Relaxed structures from a DFT study of F on O's site next to N on O's site in Si2N2O (Cmc21)

They can include metastable forms, forms that only their symmetry keeps from distorting, and reference structures, such as a clean host or a free molecule. Many lattices were held, and may come from another functional. Learned potentials proposed many of the starting structures, and made any amorphous part.

A supercell with the defect (1 F, 65 N, 30 O and 64 Si atoms), relaxed in r2SCAN:
160
Lattice="4.4423 8.2515 -9.7118 -4.4423 -8.2515 -9.7118 -13.327 -2.7505 0" pbc="T T T"
N -1.939 -0.688 -18.67
Si -11.747 -3.585 -16.995
Si -10.456 -0.828 -16.997
Si -7.313 -0.831 -16.998
Si -1.566 -0.834 -16.998
O -13.322 -3.909 -16.746
O -8.885 -1.147 -16.739
N -11.384 -2.069 -16.248
N -6.383 -2.066 -16.247
N -2.501 -2.067 -16.244
N -6.939 0.68 -16.239
N -1.938 0.678 -16.24
Si -10.451 -4.686 -14.561
Si -7.311 -4.686 -14.561
Si -11.75 -1.923 -14.576
Si -6.017 -1.923 -14.574
Si -2.873 -1.922 -14.571
Si -10.462 0.832 -14.571
Si -7.316 0.828 -14.567
Si -1.568 0.826 -14.566
O -8.881 -4.335 -14.327
O -4.445 -1.592 -14.323
O -8.888 1.16 -14.328
O 0.003 1.154 -14.323
N -10.839 -6.18 -13.811
N -11.384 -3.431 -13.823
N -6.379 -3.431 -13.822
N -2.497 -3.43 -13.816
N -10.824 -0.681 -13.82
N -6.947 -0.683 -13.817
N -1.948 -0.68 -13.814
N -6.382 2.066 -13.815
N -2.496 2.069 -13.814
Si -11.77 -3.572 -12.161
Si -5.994 -3.573 -12.159
Si -10.405 -6.387 -12.127
Si -7.363 -6.387 -12.127
Si -2.853 -3.579 -12.141
Si -10.457 -0.822 -12.147
Si -7.314 -0.827 -12.144
Si -1.581 -0.823 -12.141
Si -6.008 1.921 -12.141
Si -2.868 1.926 -12.139
Si -1.573 4.683 -12.137
Si 1.571 4.684 -12.141
O -13.338 -3.893 -11.897
O -4.426 -3.896 -11.893
O -8.886 -1.157 -11.887
O -4.438 1.585 -11.897
O -0.001 4.353 -11.886
N -8.884 -6.766 -11.731
N -15.252 -7.571 -11.386
N -11.508 -7.552 -11.405
N -10.868 -4.82 -11.399
N -6.897 -4.821 -11.398
N -11.388 -2.064 -11.394
N -6.381 -2.067 -11.393
N -2.5 -2.066 -11.385
N -10.826 0.688 -11.391
N -6.944 0.684 -11.389
N -1.94 0.687 -11.385
N -6.362 3.434 -11.388
N -2.501 3.437 -11.388
N 1.943 6.193 -11.389
Si -10.618 -4.728 -9.753
Si -7.147 -4.728 -9.752
Si -16.194 -10.182 -9.704
Si -14.9 -7.428 -9.707
Si -11.787 -7.447 -9.729
Si -5.982 -7.45 -9.729
Si -11.746 -1.912 -9.723
Si -6.025 -1.91 -9.721
Si -2.875 -1.929 -9.713
Si -10.457 0.836 -9.718
Si -7.313 0.834 -9.714
Si -1.574 0.822 -9.71
Si -6.004 3.573 -9.711
Si -2.863 3.578 -9.711
Si -1.571 6.331 -9.718
Si 1.567 6.332 -9.719
F -8.883 -4.4 -9.498
O -4.453 -1.618 -9.459
O 0.007 1.116 -9.456
O -8.885 1.158 -9.466
O -4.434 3.899 -9.455
O -0.002 6.649 -9.451
O -13.34 -7.089 -9.404
O -4.429 -7.101 -9.395
N -15.259 -8.942 -8.961
N -11.391 -8.938 -8.96
N -10.847 -6.196 -8.954
N -6.918 -6.196 -8.954
N -2.513 -3.44 -8.962
N -10.825 -0.678 -8.963
N -6.951 -0.681 -8.96
N -1.954 -0.687 -8.959
N -6.378 2.063 -8.958
N -2.489 2.068 -8.957
N -6.936 4.81 -8.959
N -1.938 4.819 -8.961
N 1.939 4.82 -8.962
N -11.332 -3.421 -8.949
N -6.433 -3.421 -8.947
Si -10.461 -6.337 -7.278
Si -7.301 -6.337 -7.277
Si -11.746 -3.576 -7.273
Si -6.025 -3.571 -7.268
Si -2.874 -3.577 -7.287
Si -10.459 -0.821 -7.286
Si -7.316 -0.818 -7.281
Si -1.572 -0.829 -7.286
Si -6.008 1.921 -7.281
Si -2.863 1.921 -7.281
Si -1.575 4.671 -7.286
Si 1.569 4.676 -7.289
O -8.881 -6.652 -7.074
O -13.318 -3.915 -7.071
O -4.453 -3.903 -7.056
O -8.888 -1.159 -7.046
O -4.436 1.584 -7.043
O -0.001 4.347 -7.035
N -15.278 -7.57 -6.532
N -10.815 -4.819 -6.532
N -6.949 -4.82 -6.53
N -11.381 -2.067 -6.532
N -6.392 -2.063 -6.528
N -2.498 -2.07 -6.532
N -10.831 0.684 -6.534
N -6.945 0.685 -6.53
N -1.931 0.68 -6.533
N -6.374 3.432 -6.531
N -2.501 3.433 -6.531
Si -10.452 -4.674 -4.852
Si -11.754 -1.923 -4.854
Si -6.018 -1.911 -4.85
Si -2.869 -1.916 -4.856
Si -10.459 0.828 -4.859
Si -1.574 0.834 -4.851
Si -7.307 -4.671 -4.85
Si -7.312 0.837 -4.849
O -8.88 -4.351 -4.609
O -4.444 -1.594 -4.623
O 0.005 1.145 -4.617
O -8.891 1.152 -4.62
N -11.375 -3.432 -4.103
N -6.379 -3.43 -4.104
N -2.507 -3.432 -4.105
N -10.835 -0.68 -4.102
N -6.959 -0.684 -4.103
N -1.931 -0.687 -4.107
N -2.486 2.07 -4.1
Si -11.754 -3.591 -2.429
Si -10.468 -0.841 -2.428
Si -7.344 -0.827 -2.429
Si -1.548 -0.829 -2.433
O -13.312 -3.98 -2.202
O -8.908 -1.222 -2.192
N -11.419 -2.069 -1.675
N -6.39 -2.059 -1.676
N -1.819 0.698 -1.693
